Relaxed structures from a DFT study of these cases:
- the reaction In(CH3COO)2* + CH3COOH(g) → In(CH3COO)3* + H* (on O) at a top In atom (originally bonded to 5 O) on bare bixbyite In2O3(111)
- the reaction In(CH3COO)3* + 3 H* (on O) → In vacancy holding 3 H + In(CH3COO)3(g) at a top In atom (originally bonded to 5 O) on bare bixbyite In2O3(111)
- the reaction In* + 3 CH3COOH(g) → In vacancy holding 3 H + In(CH3COO)3(g) at a top In atom (originally bonded to 5 O) on bare bixbyite In2O3(111)
- the etch reaction 1/2 In2O3(s) + 3 CH3COOH(g) → In(CH3COO)3(g) + 1.5 H2O(g) of bulk In2O3 (Ia-3)
- a top In atom (originally bonded to 5 O) carrying 2 CH3COO (the surface has 2 H on its O atoms) on bare bixbyite In2O3(111)
- a top In atom (originally bonded to 5 O) carrying 3 CH3COO (the surface has 3 H on its O atoms) on bare bixbyite In2O3(111)

They can include metastable forms and reference structures, such as a clean host or a free molecule. Learned potentials proposed many of the starting structures, and made any amorphous part.

A slab (6 C, 12 H, 48 In and 78 O atoms), relaxed in r2SCAN+rVV10 with the first 40 atoms held:
144
Lattice="14.3236 0 0 -7.1618 12.4046 0 0 0 27.5" pbc="T T F"
O -0.072 6.263 6
O 1.769 9.211 6
O -1.705 9.331 6
O 3.417 6.011 6.369
O -3.668 6.436 6.37
O 0.243 12.359 6.369
O 10.505 0.03 6.508
O 8.788 2.981 6.468
O 1.933 3.287 6.508
O 5.347 3.3 6.468
O 7.343 6.12 6.468
O 9.039 9.083 6.508
In -0.003 8.268 6.784
In 6.966 1.944 6.857
In 9.152 5.06 6.857
In 5.36 5.396 6.857
In -1.804 5.543 6.966
In 3.259 8.071 6.965
In -1.463 11.191 6.966
In 10.611 2.016 7.104
In 3.6 2.203 7.105
In 1.517 5.307 7.093
In 7.267 8.181 7.105
In -3.327 8.433 7.094
In 1.802 11.065 7.093
In 0.326 2.225 7.333
In -5.4 11.005 7.333
In 5.066 11.575 7.333
O 1.904 0.682 7.372
O 12.775 1.308 7.37
O 6.798 10.41 7.373
O 5.116 0.781 7.595
O 11.085 4.04 7.595
O 5.277 7.579 7.595
O -0.346 4.232 7.854
O 3.665 9.989 7.854
O -3.326 10.585 7.854
O 1.596 7.308 8.069
O -1.633 7.364 8.07
O 0.03 10.133 8.069
O 7.239 2.187 8.951
O 5.45 5.032 8.977
O 8.805 5.167 8.952
O 10.512 1.817 9.239
O 3.503 2.39 9.248
O 7.482 8.2 9.23
O -3.919 8.295 9.347
O 1.935 4.866 9.363
O 1.975 11.65 9.368
O 0.31 1.987 9.467
O -5.611 11.169 9.472
O 5.273 11.686 9.465
In 5.363 1.241 9.745
In 12.577 1.364 9.802
In 10.51 3.983 9.757
In 5.591 7.127 9.753
In 6.84 10.217 9.794
In 2.043 0.86 9.879
In 0.026 4.126 9.981
In 7.189 4.135 9.956
In -3.602 10.339 9.965
In 3.565 10.34 9.971
In 1.727 6.912 10.107
In -2.046 7.437 10.115
In 0.295 10.457 10.125
In 8.71 1.145 10.23
In 3.798 4.275 10.231
In 8.973 6.986 10.168
O -1.933 3.414 10.542
O -0.312 6.255 10.502
O 1.877 8.993 10.476
O -1.597 9.528 10.459
O 5.177 9.04 10.575
O -3.285 12.386 10.597
O 6.827 0.044 10.728
O 10.848 5.883 10.7
O 3.79 6.495 10.694
O 5.589 3.064 10.97
O 8.868 3.241 11.019
O 7.081 6.073 10.995
O 7.116 10.539 11.837
O 12.767 0.991 11.868
H 5.981 2.77 11.872
O 1.613 1.03 11.956
O 0.296 3.958 12.137
O -3.88 10.091 12.069
O 3.485 10.705 12.088
O 3.218 4.295 12.255
O 9.211 7.53 12.303
O 9.04 0.726 12.355
O 0.325 10.232 12.516
In -0.325 6.019 12.642
O 1.502 6.987 12.589
O -1.922 7.577 12.564
In 2.069 9.128 12.614
In -1.8 9.659 12.594
In -1.606 3.016 12.741
In 10.723 6.085 12.823
In 3.592 6.263 12.807
In 5.33 9.609 12.841
In 7.075 0.026 12.919
In -3.861 12.24 12.866
In 11.043 0.224 12.975
In 8.611 9.507 12.961
In 7.15 12.364 13.048
O 6.759 2.203 13.066
In 1.92 2.869 13.087
In 7.431 6.412 13.052
In 8.894 2.865 13.174
O 3.777 8.251 13.44
O -1.941 11.555 13.409
O 10.919 2.285 13.513
O -1.947 4.996 13.464
O 8.981 5.032 13.461
O 5.517 5.62 13.603
O 6.929 8.373 13.597
O 3.578 1.726 13.781
O -5.508 11.362 13.934
O 5.392 11.485 13.917
O -0.017 1.97 14.038
In 5.286 2.607 14.49
H 5.486 5.488 14.562
O 1.813 4.155 14.878
H -0.099 2.006 14.997
O 0.492 12.309 15.011
O 8.566 2.817 15.365
O 3.978 4.095 15.515
O 6.642 3.962 15.559
C 2.788 4.51 15.6
O 5.978 1.125 15.905
C 7.832 3.681 15.908
C 7 0.384 15.979
H 2.843 6.547 16.196
H 9.006 5.276 16.612
C 2.523 5.589 16.621
H 1.463 5.653 16.852
C 8.41 4.472 17.05
C 7.503 0.055 17.359
H 0.795 11.472 17.38
H 3.116 5.418 17.517
H 8.281 0.785 17.6
H 9.087 3.85 17.633
H 7.633 4.905 17.674
H 6.706 0.141 18.092

A slab (6 C, 12 H, 48 In and 78 O atoms), relaxed in r2SCAN+rVV10 with the first 40 atoms held:
144
Lattice="14.3236 0 0 -7.1618 12.4046 0 0 0 27.5" pbc="T T F"
O -0.072 6.263 6
O 1.769 9.211 6
O -1.705 9.331 6
O 3.417 6.011 6.369
O -3.668 6.436 6.37
O 0.243 12.359 6.369
O 10.505 0.03 6.508
O 8.788 2.981 6.468
O 1.933 3.287 6.508
O 5.347 3.3 6.468
O 7.343 6.12 6.468
O 9.039 9.083 6.508
In -0.003 8.268 6.784
In 6.966 1.944 6.857
In 9.152 5.06 6.857
In 5.36 5.396 6.857
In -1.804 5.543 6.966
In 3.259 8.071 6.965
In -1.463 11.191 6.966
In 10.611 2.016 7.104
In 3.6 2.203 7.105
In 1.517 5.307 7.093
In 7.267 8.181 7.105
In -3.327 8.433 7.094
In 1.802 11.065 7.093
In 0.326 2.225 7.333
In -5.4 11.005 7.333
In 5.066 11.575 7.333
O 1.904 0.682 7.372
O 12.775 1.308 7.37
O 6.798 10.41 7.373
O 5.116 0.781 7.595
O 11.085 4.04 7.595
O 5.277 7.579 7.595
O -0.346 4.232 7.854
O 3.665 9.989 7.854
O -3.326 10.585 7.854
O 1.596 7.308 8.069
O -1.633 7.364 8.07
O 0.03 10.133 8.069
O 7.24 2.185 8.936
O 8.817 5.202 8.95
O 5.469 5.039 8.971
O 10.533 1.805 9.226
O 3.502 2.386 9.242
O 7.481 8.196 9.24
O 1.929 4.866 9.328
O 1.971 11.647 9.348
O -3.93 8.299 9.389
O 0.31 1.985 9.471
O -5.61 11.168 9.48
O 5.285 11.679 9.477
In 5.366 1.243 9.742
In 10.528 4.011 9.738
In 12.578 1.365 9.805
In 5.609 7.118 9.767
In 6.852 10.211 9.792
In 2.046 0.86 9.881
In 7.202 4.152 9.933
In 0.03 4.127 9.984
In -3.587 10.344 9.97
In 3.551 10.336 9.955
In 1.74 6.903 10.111
In -2.041 7.442 10.121
In 0.299 10.469 10.132
In 8.713 1.141 10.184
In 3.799 4.282 10.195
In 8.959 6.993 10.244
O -0.309 6.253 10.508
O 1.87 8.995 10.474
O -1.578 9.53 10.466
O -1.941 3.415 10.553
O 5.175 9.05 10.57
O -3.28 12.389 10.597
O 6.832 0.058 10.747
O 10.841 5.91 10.73
O 3.8 6.506 10.665
O 5.606 3.065 10.937
O 8.897 3.23 10.925
O 7.117 6.075 11.041
H 6.075 2.789 11.808
O 12.761 0.986 11.879
O 7.143 10.43 11.874
O 1.597 0.985 11.96
O 0.266 3.936 12.139
O 3.079 4.313 12.135
O -3.833 10.092 12.075
O 3.457 10.712 12.074
O 9.068 0.733 12.307
O 9.114 7.494 12.46
In -0.301 6.011 12.649
O 1.532 6.969 12.58
O -1.905 7.588 12.581
In 2.063 9.088 12.612
In -1.756 9.677 12.605
O 0.354 10.258 12.55
In -1.611 3.015 12.761
In 3.678 6.201 12.804
In 5.268 9.646 12.753
In 10.751 6.113 12.855
In -3.806 12.306 12.878
In 7.067 0.114 12.951
In 11.043 0.217 12.973
O 6.875 2.328 13.01
In 8.961 2.858 13.033
In 8.694 9.493 12.978
In 7.167 12.339 13.042
In 1.913 2.87 13.061
In 7.357 6.105 13.203
O 9.111 4.909 13.366
O 5.438 5.237 13.41
O 3.817 8.232 13.395
O -1.911 11.573 13.421
O -1.922 4.998 13.482
O 3.694 1.871 13.591
O 10.92 2.256 13.592
O 6.829 8.351 13.694
O -5.474 11.348 13.935
O 5.402 11.464 13.895
O -0.005 1.947 14.044
In 5.284 3.163 14.171
H 6.661 8.231 14.639
O 1.888 4.155 14.878
O 7.723 0.324 15.007
H -0.073 1.994 15.003
O 7.031 4.069 15.387
O 7.386 6.278 15.406
O 5.877 1.486 15.569
O 3.982 4.018 15.716
C 6.96 0.927 15.842
C 2.766 4.339 15.776
C 7.134 5.173 15.982
C 2.325 5.033 17.041
H 1.265 5.269 17.015
H 2.909 5.945 17.169
C 7.426 0.952 17.275
H 8.332 0.37 17.42
H 7.601 1.994 17.548
C 6.967 5.191 17.478
H 6.029 4.69 17.725
H 6.626 0.582 17.917
H 2.546 4.39 17.893
H 7.775 4.612 17.929
H 6.98 6.203 17.873

A slab (6 C, 12 H, 48 In and 78 O atoms), relaxed in r2SCAN+rVV10 with the first 40 atoms held:
144
Lattice="14.3236 0 0 -7.1618 12.4046 0 0 0 27.5" pbc="T T F"
O -0.072 6.263 6
O 1.769 9.211 6
O -1.705 9.331 6
O 3.417 6.011 6.369
O -3.668 6.436 6.37
O 0.243 12.359 6.369
O 10.505 0.03 6.508
O 8.788 2.981 6.468
O 1.933 3.287 6.508
O 5.347 3.3 6.468
O 7.343 6.12 6.468
O 9.039 9.083 6.508
In -0.003 8.268 6.784
In 6.966 1.944 6.857
In 9.152 5.06 6.857
In 5.36 5.396 6.857
In -1.804 5.543 6.966
In 3.259 8.071 6.965
In -1.463 11.191 6.966
In 10.611 2.016 7.104
In 3.6 2.203 7.105
In 1.517 5.307 7.093
In 7.267 8.181 7.105
In -3.327 8.433 7.094
In 1.802 11.065 7.093
In 0.326 2.225 7.333
In -5.4 11.005 7.333
In 5.066 11.575 7.333
O 1.904 0.682 7.372
O 12.775 1.308 7.37
O 6.798 10.41 7.373
O 5.116 0.781 7.595
O 11.085 4.04 7.595
O 5.277 7.579 7.595
O -0.346 4.232 7.854
O 3.665 9.989 7.854
O -3.326 10.585 7.854
O 1.596 7.308 8.069
O -1.633 7.364 8.07
O 0.03 10.133 8.069
O 7.268 2.169 8.944
O 5.452 5.059 8.963
O 8.794 5.15 8.958
O 10.514 1.814 9.241
O 3.468 2.38 9.237
O 7.481 8.2 9.23
O -3.918 8.293 9.35
O 1.955 4.856 9.383
O 1.976 11.644 9.379
O 0.304 1.985 9.467
O -5.61 11.166 9.473
O 5.272 11.683 9.467
In 5.36 1.281 9.769
In 12.577 1.363 9.798
In 10.506 3.982 9.752
In 5.588 7.122 9.751
In 6.84 10.214 9.791
In 2.042 0.857 9.871
In 0.036 4.125 9.978
In 7.156 4.116 9.97
In -3.599 10.341 9.963
In 3.566 10.333 9.971
In 1.744 6.897 10.104
In -2.043 7.434 10.111
In 0.295 10.451 10.121
In 8.711 1.142 10.226
In 8.97 6.976 10.16
In 3.84 4.24 10.262
O -1.933 3.415 10.541
O -0.305 6.257 10.505
O 1.876 8.983 10.48
O -1.593 9.525 10.463
O 5.175 9.037 10.58
O -3.281 12.386 10.604
O 6.832 0.043 10.744
O 10.849 5.882 10.698
O 3.798 6.485 10.713
O 5.581 3.068 10.952
O 8.875 3.236 11.028
O 7.084 6.075 10.998
O 7.116 10.53 11.837
O 12.761 0.985 11.865
O 1.605 1.027 11.951
O 0.294 3.959 12.135
O -3.879 10.088 12.069
O 3.474 10.706 12.092
H 6.247 2.594 12.153
O 3.224 4.289 12.297
O 9.212 7.529 12.302
O 9.028 0.752 12.386
O 0.325 10.217 12.532
In -0.325 6.019 12.642
O 1.502 6.983 12.614
O -1.92 7.575 12.573
In 2.072 9.114 12.615
In -1.808 9.655 12.594
In -1.598 3.014 12.731
In 10.729 6.096 12.819
In 3.594 6.259 12.817
In 5.333 9.601 12.839
In -3.862 12.242 12.852
In -0.076 12.386 12.911
In 11.048 0.215 12.978
O 6.711 2.245 13.031
In 7.433 6.412 13.045
In 8.613 9.503 12.961
In 7.151 12.358 13.041
In 1.9 2.866 13.084
In 8.963 2.888 13.157
O 3.783 8.248 13.448
O -1.942 11.556 13.406
O 10.948 2.272 13.541
O -1.95 4.991 13.457
O 8.992 5.035 13.467
O 5.523 5.607 13.623
O 6.932 8.368 13.607
O 3.549 1.727 13.791
O -5.504 11.361 13.928
O 5.395 11.476 13.916
O -0.023 1.963 14.034
In 5.202 2.699 14.467
H 5.493 5.56 14.59
O 1.762 4.14 14.898
H -0.104 2.008 14.992
O 0.462 12.364 14.999
O 8.51 2.797 15.304
O 6.61 3.97 15.547
O 3.929 4.155 15.53
C 2.724 4.534 15.612
O 5.927 1.186 15.837
C 6.943 0.446 15.948
C 7.801 3.666 15.873
H 2.756 6.573 16.197
C 2.438 5.616 16.624
H 8.616 5.438 16.675
H 1.376 5.67 16.848
C 8.39 4.429 17.027
C 7.386 0.075 17.337
H 8.468 0.179 17.411
H 9.31 3.963 17.367
H 3.024 5.455 17.527
H -0.017 11.429 17.511
H 7.667 4.518 17.837
H 6.886 0.684 18.085

A molecule (6 C, 9 H, 1 In and 6 O atoms), relaxed in r2SCAN+rVV10:
22
pbc="F F F"
In -0.017 -0.001 -0.02
O 0.165 1.968 -0.98
C 1.423 1.812 -1.068
C 2.275 2.89 -1.653
O 1.957 0.744 -0.633
H 3.136 2.459 -2.156
H 1.694 3.515 -2.325
H 2.641 3.511 -0.833
O -2.113 -0.498 -0.457
C -1.739 -1.237 -1.421
C -2.746 -1.991 -2.225
O -0.501 -1.352 -1.683
H -2.846 -2.988 -1.79
H -3.714 -1.501 -2.185
H -2.403 -2.107 -3.25
O 0.545 -1.441 1.546
C 0.275 -0.578 2.438
C 0.476 -0.899 3.883
O -0.145 0.572 2.097
H 1.438 -0.483 4.19
H 0.495 -1.973 4.041
H -0.296 -0.424 4.484
